Relaxed crystal structures

Ag2MgTe2 (Fdd2), relaxed in r2SCAN+rVV10:
{"group": "Fdd2", "cell": {"a": 9.834, "b": 11.373, "c": 9.837}, "sites": [["Mg", "8a", 0, 0, 0], ["Ag", "16b", -0.0292, 0.376, 0.1175], ["Te", "16b", 0.2435, 0.0226, 0.1434]]}

Li2HgTe2 (Fdd2), relaxed in r2SCAN+rVV10:
{"group": "Fdd2", "cell": {"a": 9.72, "b": 10.917, "c": 10.303}, "sites": [["Hg", "8a", 0, 0, 0], ["Li", "16b", -0.0181, 0.3513, 0.1312], ["Te", "16b", 0.2563, 0.0124, 0.1414]]}

Mg2ZnAs2 (Fdd2), relaxed in r2SCAN+rVV10:
{"group": "Fdd2", "cell": {"a": 8.664, "b": 9.616, "c": 10.022}, "sites": [["Zn", "8a", 0, 0, 0], ["Mg", "16b", -0.0257, 0.335, 0.11], ["As", "16b", 0.249, 0.0209, 0.1205]]}

Li2ZnTe2 (Fdd2), relaxed in r2SCAN+rVV10:
{"group": "Fdd2", "cell": {"a": 9.219, "b": 10.15, "c": 10.608}, "sites": [["Zn", "8a", 0, 0, 0], ["Li", "16b", -0.0258, 0.3419, 0.1178], ["Te", "16b", 0.2447, 0.0205, 0.1287]]}

Li2GeAs2 (Fdd2), relaxed in r2SCAN+rVV10:
{"group": "Fdd2", "cell": {"a": 8.723, "b": 9.773, "c": 9.46}, "sites": [["Ge", "8a", 0, 0, 0], ["Li", "16b", -0.0467, 0.3491, 0.1156], ["As", "16b", 0.2376, 0.0294, 0.1304]]}

Cu2MgTe2 (Fdd2), relaxed in r2SCAN:
{"group": "Fdd2", "cell": {"a": 8.625, "b": 12.004, "c": 8.956}, "sites": [["Mg", "8a", 0, 0, 0], ["Cu", "16b", -0.0049, 0.397, 0.1742], ["Te", "16b", 0.24, 0.0077, 0.2293]]}

Mg3As2 (Fdd2), relaxed in r2SCAN+rVV10:
{"group": "Fdd2", "cell": {"a": 9.182, "b": 10.58, "c": 9.419}, "sites": [["Mg", "8a", 0, 0, 0], ["Mg", "16b", -0.0259, 0.3538, 0.0944], ["As", "16b", 0.2631, 0.0224, 0.1091]]}

Mg3Sb2 (Fdd2), relaxed in r2SCAN:
{"group": "Fdd2", "cell": {"a": 9.872, "b": 11.446, "c": 10.175}, "sites": [["Mg", "8a", 0, 0, 0], ["Mg", "16b", -0.0214, 0.3582, 0.1075], ["Sb", "16b", 0.2594, 0.0206, 0.1218]]}

Mg2CdAs2 (Fdd2), relaxed in r2SCAN+rVV10:
{"group": "Fdd2", "cell": {"a": 9.22, "b": 10.642, "c": 9.523}, "sites": [["Cd", "8a", 0, 0, 0], ["Mg", "16b", -0.0234, 0.3506, 0.1002], ["As", "16b", 0.2654, 0.0186, 0.1136]]}

Li2BeTe2 (I-42d), relaxed in r2SCAN:
{"group": "I-42d", "cell": {"a": 6.205, "c": 11.255}, "sites": [["Li", "8d", 0.3363, 0.25, 0.125], ["Be", "4a", 0, 0, 0], ["Te", "8d", 0.7871, 0.25, 0.125]]}

MgZn2P2 (Fdd2), relaxed in r2SCAN+rVV10:
{"group": "Fdd2", "cell": {"a": 8.862, "b": 9.937, "c": 8.479}, "sites": [["Mg", "8a", 0, 0, 0], ["Zn", "16b", -0.0215, 0.3624, 0.0909], ["P", "16b", 0.2705, 0.015, 0.1081]]}

Li2SiP2 (Fdd2), relaxed in r2SCAN:
{"group": "Fdd2", "cell": {"a": 8.32, "b": 9.173, "c": 9.092}, "sites": [["Si", "8a", 0, 0, 0], ["Li", "16b", -0.0546, 0.3489, 0.1141], ["P", "16b", 0.2291, 0.0356, 0.1279]]}

Ag2BeTe2 (Fdd2), relaxed in r2SCAN+rVV10:
{"group": "Fdd2", "cell": {"a": 10.054, "b": 10.094, "c": 9.299}, "sites": [["Be", "8a", 0, 0, 0], ["Ag", "16b", -0.0921, 0.3586, 0.1204], ["Te", "16b", 0.2079, 0.0429, 0.1248]]}

CaMg2Sb2 (Fdd2), relaxed in r2SCAN+rVV10:
{"group": "Fdd2", "cell": {"a": 10.956, "b": 11.2, "c": 9.81}, "sites": [["Ca", "8a", 0, 0, 0], ["Mg", "16b", -0.0077, 0.3618, 0.0369], ["Sb", "16b", 0.2795, 0.0089, 0.0436]]}

Ag2MgTe2 (P42/nmc), relaxed in r2SCAN+rVV10:
{"group": "P4_2/nmc", "origin": 1, "cell": {"a": 4.512, "c": 13.741}, "sites": [["Mg", "2a", 0, 0, 0], ["Ag", "4c", 0, 0, 0.2623], ["Te", "4d", 0, 0.5, 0.1184]]}
